Relaxed structures: P-31m BaSb2O6(10-12) on Fm-3m AgCl(100)

1 cell of BaSb2O6(10-12) on 4 of AgCl(100), with [1-210] along [001]; the film is strained by +3.5% and +1.4% in the plane and −2.2% along its normal. The learned potential PET-MAD placed the film on the substrate, for up to three pairs of terminations. DFT then relaxed up to 6 Å on each side of the interface, with the rest of the substrate held and the rest of the film rigid, and the same atoms of each slab alone.

The interface (32 Ag, 8 Ba, 32 Cl, 48 O and 16 Sb atoms), relaxed in r2SCAN+rVV10:
136
Lattice="3.8906 3.8906 0 -7.7811 7.7811 0 0 0 53.76" pbc="T T F"
Cl 0.009 0.025 6.905
Cl -3.882 3.916 6.905
Cl 0.009 3.916 6.905
Cl -3.882 7.806 6.905
Ag -1.936 1.965 7.115
Ag 1.954 1.965 7.115
Ag -5.827 5.856 7.115
Ag -1.936 5.856 7.115
Ag -3.868 3.911 9.685
Ag 0.022 3.911 9.685
Ag -7.759 7.801 9.685
Ag -3.868 7.801 9.685
Cl -1.923 1.969 9.814
Cl 1.968 1.969 9.814
Cl -5.814 5.86 9.814
Cl -1.923 5.86 9.814
Cl 0 0 12.533
Ag -1.945 1.945 12.533
Ag 1.945 1.945 12.533
Cl -3.891 3.891 12.533
Cl 0 3.891 12.533
Ag -5.836 5.836 12.533
Ag -1.945 5.836 12.533
Cl -3.891 7.781 12.533
Ag 0 0 15.284
Cl -1.945 1.945 15.284
Cl 1.945 1.945 15.284
Ag -3.891 3.891 15.284
Ag 0 3.891 15.284
Cl -5.836 5.836 15.284
Cl -1.945 5.836 15.284
Ag -3.891 7.781 15.284
Cl 0 0 18.035
Ag -1.945 1.945 18.035
Ag 1.945 1.945 18.035
Cl -3.891 3.891 18.035
Cl 0 3.891 18.035
Ag -5.836 5.836 18.035
Ag -1.945 5.836 18.035
Cl -3.891 7.781 18.035
Ag 0 0 20.786
Cl -1.945 1.945 20.786
Cl 1.945 1.945 20.786
Ag -3.891 3.891 20.786
Ag 0 3.891 20.786
Cl -5.836 5.836 20.786
Cl -1.945 5.836 20.786
Ag -3.891 7.781 20.786
Cl -3.858 3.917 23.499
Cl 3.833 3.919 23.508
Ag 1.788 5.803 23.49
Ag -1.938 5.878 23.471
Cl -3.976 7.855 23.544
Ag -5.761 9.745 23.525
Ag -1.95 9.701 23.634
Cl 0.042 3.702 23.684
Ag 0.688 0.906 25.777
Cl -1.837 5.88 26.06
Ag -4.126 4.237 26.207
Cl 2.001 5.593 26.223
Cl -5.977 6.106 26.307
Ag -0.192 3.677 26.552
Ag -3.554 7.542 27.112
Cl -5.421 9.412 27.419
O -3.226 3.75 28.286
O 0.314 4.309 28.634
Sb 1.334 5.857 28.812
O -2.064 7.471 29.075
Ba -3.312 11.08 29.184
O -0.793 1.718 29.326
O -4.646 6.15 29.547
Sb -0.375 8.119 29.978
O 0.524 6.408 30.524
O -4.171 8.842 30.506
Sb -3.22 7.084 30.654
O -2.78 5.163 30.965
Ba -0.364 3.841 31.352
O -1.585 7.857 31.524
O -6.802 8.26 31.485
O 2.283 3.063 32.006
Sb -5.077 8.905 32.301
O -4.188 7.123 32.4
O -1.023 1.843 32.952
Sb 3.75 3.95 33.092
O -3.611 9.792 33.36
O 0.148 5.203 33.859
O -6.174 8.46 33.907
Ba -1.07 8.777 33.884
O -2.439 3.886 34.408
Sb 1.884 5.828 34.684
O 2.793 4.036 34.832
O -1.886 6.585 35.322
Sb -0.979 4.793 35.468
O -0.547 2.844 35.749
O -4.593 6.054 36.245
O 0.756 5.42 36.294
Ba -5.811 9.628 36.27
O -3.29 8.627 36.794
Sb -2.857 6.678 37.071
O -1.948 4.887 37.219
O -6.628 7.436 37.709
Sb -1.83 9.534 37.855
O -1.398 7.585 38.136
O 2.337 3.014 38.632
O -3.985 6.271 38.681
Ba 1.119 6.588 38.657
O -0.25 1.697 39.181
Sb -3.708 11.419 39.457
O -2.798 9.628 39.605
O 0.303 4.396 40.095
Sb 1.21 2.604 40.241
O -6.139 8.436 40.522
O -2.404 3.865 41.018
Ba -3.622 7.439 41.043
O 2.946 3.231 41.067
O -1.101 6.438 41.567
Sb -0.666 4.496 41.829
O 0.24 2.711 41.98
O -4.38 5.231 42.556
Sb 0.369 7.339 42.645
O 0.778 5.381 42.956
Ba -0.396 0.534 43.388
O -1.778 4.102 43.443
O -3.085 8.51 43.438
O -5.709 7.268 43.992
Sb -5.309 5.321 44.355
O -0.492 7.396 44.463
O -5.121 9.988 44.584
Sb -4.238 8.17 45.05
O -0.29 2.191 45.408
O -3.803 6.227 45.359
Ba -0.988 5.011 45.643
O -2.59 8.852 45.916
Sb 1.438 2.366 46.096
O -5.447 8.518 46.67
O 1.332 4.08 46.8

The strained slab of P-31m BaSb2O6(10-12) alone (8 Ba, 48 O and 16 Sb atoms), relaxed in r2SCAN+rVV10:
72
Lattice="3.8906 3.8906 0 -7.7811 7.7811 0 0 0 32" pbc="T T F"
O 1.725 4.406 6.679
O -3.176 3.829 6.806
Sb 1.636 6.112 7.386
O -2.121 7.391 7.57
Ba -3.739 11.208 7.825
O -0.529 2.396 8.069
O -4.785 6.116 8.119
Sb -0.474 8.069 8.436
O 0.422 6.262 8.904
O -4.217 8.833 9.008
Sb -3.288 7.022 9.127
O -2.888 5.083 9.486
O -1.623 7.729 10.041
O -6.824 8.26 10.029
Ba -0.412 4.033 10.092
O 2.31 3.079 10.499
Sb -5.079 8.9 10.819
O -4.22 7.121 10.915
O -1.051 1.852 11.492
Sb 3.747 3.961 11.641
O -3.632 9.799 11.907
O 0.14 5.227 12.401
Ba -1.078 8.802 12.426
O -6.182 8.485 12.45
O -2.447 3.91 12.95
Sb 1.876 5.852 13.227
O 2.786 4.06 13.375
O -1.894 6.609 13.865
Sb -0.987 4.817 14.011
O -0.555 2.868 14.291
O 0.749 5.445 14.837
O -4.601 6.078 14.788
Ba -5.819 9.652 14.813
O -3.298 8.651 15.337
Sb -2.865 6.702 15.613
O -1.956 4.911 15.761
O -6.635 7.46 16.251
Sb -1.838 9.558 16.397
O -1.406 7.609 16.678
O 2.329 3.038 17.174
O -3.992 6.295 17.223
Ba 1.111 6.612 17.199
O -0.258 1.721 17.723
Sb -3.716 11.444 18
O -2.806 9.652 18.148
O 0.295 4.42 18.638
Sb 1.202 2.628 18.784
O -6.147 8.46 19.064
O 2.938 3.255 19.61
O -2.412 3.889 19.561
Ba -3.63 7.463 19.586
O -1.109 6.462 20.11
Sb -0.674 4.52 20.371
O 0.232 2.735 20.523
O -4.388 5.255 21.099
Sb 0.361 7.363 21.188
O 0.771 5.405 21.499
Ba -0.404 0.558 21.931
O -1.786 4.126 21.986
O -3.093 8.534 21.98
O -5.716 7.292 22.534
Sb -5.316 5.345 22.897
O -0.5 7.42 23.006
O -5.128 10.012 23.126
Sb -4.246 8.194 23.593
O -3.811 6.251 23.901
O -0.298 2.215 23.95
Ba -0.996 5.035 24.186
O -2.597 8.876 24.459
Sb 1.43 2.39 24.639
O -5.455 8.542 25.213
O 1.325 4.104 25.343
